Relaxed structures: PbCdI4

Sheets with different numbers of (100) layers were taken from layered PbCdI4, stacked as in the bulk. Indices refer to the conventional cell of the ordered crystal (C2/m). On the hexagonal axes of the simpler crystal in which Cd and Pb aren't told apart, (100) is of the type {0001}. Each sheet stands free in vacuum, and its atoms and in-plane lattice relaxed.

A sheet of PbCdI4 (C2/m), 1 layer, relaxed in HSE06+D3 (VASP):
6
Lattice="4.4103 0 0 0 7.7901 0 0 0 16.6599" pbc="T T F"
I 2.205 1.48 6.507
I 0 5.067 6.602
Pb 0 0 8.33
Cd 2.205 3.895 8.33
I 0 2.723 10.058
I 2.205 6.31 10.152

A sheet of PbCdI4 (C2/m), 1 layer, relaxed in rVV10 (our DFT code):
6
Lattice="4.4225 0 0 0 7.8125 0 0 0 16.6599" pbc="T T F"
I 2.211 1.481 6.45
I 0 5.082 6.551
Pb 0 0 8.33
Cd 2.211 3.906 8.33
I 0 2.731 10.108
I 2.211 6.332 10.21

A sheet of PbCdI4 (C2/m), 1 layer, relaxed in r2SCAN+D3(BJ) (our DFT code):
6
Lattice="4.3896 0 0 0 7.773 0 0 0 16.6599" pbc="T T F"
I 2.195 1.481 6.494
I 0 5.057 6.593
Pb 0 0 8.33
Cd 2.195 3.887 8.33
I 0 2.716 10.067
I 2.195 6.292 10.166

A sheet of PbCdI4 (C2/m), 2 layers, relaxed in HSE06+D3 (VASP):
12
Lattice="4.4158 0 0 0 7.7904 0 0 0 23.538" pbc="T T F"
I 2.208 1.481 6.371
I 0 5.062 6.468
Cd 2.208 3.886 8.194
Pb 0 7.787 8.188
I 0 2.715 9.925
I 2.208 6.305 9.992
I 0 5.276 13.546
I 2.208 1.075 13.613
Pb 2.208 3.794 15.35
Cd 0 7.695 15.344
I 2.208 6.519 17.071
I 0 2.309 17.167

A sheet of PbCdI4 (C2/m), 2 layers, relaxed in rVV10 (our DFT code):
12
Lattice="4.4344 0 0 0 7.8146 0 0 0 23.538" pbc="T T F"
I 2.217 1.49 6.436
I 0 5.064 6.555
Cd 2.217 3.889 8.34
Pb 0 7.812 8.298
I 0 2.704 10.127
I 2.217 6.336 10.162
I 2.217 1.098 13.411
I 0 5.28 13.376
Pb 2.217 3.804 15.24
Cd 0 7.728 15.198
I 2.217 6.553 16.983
I 0 2.312 17.102

A sheet of PbCdI4 (C2/m), 2 layers, relaxed in r2SCAN+D3(BJ) (our DFT code):
12
Lattice="4.3928 0 0 0 7.7658 0 0 0 23.538" pbc="T T F"
I 2.196 1.481 6.426
I 0 5.041 6.533
Cd 2.196 3.868 8.274
Pb 0 7.761 8.254
I 0 2.698 10.019
I 2.196 6.284 10.075
I 2.196 1.08 13.519
I 0 5.26 13.463
Pb 2.196 3.782 15.284
Cd 0 7.675 15.264
I 2.196 6.503 17.005
I 0 2.297 17.112
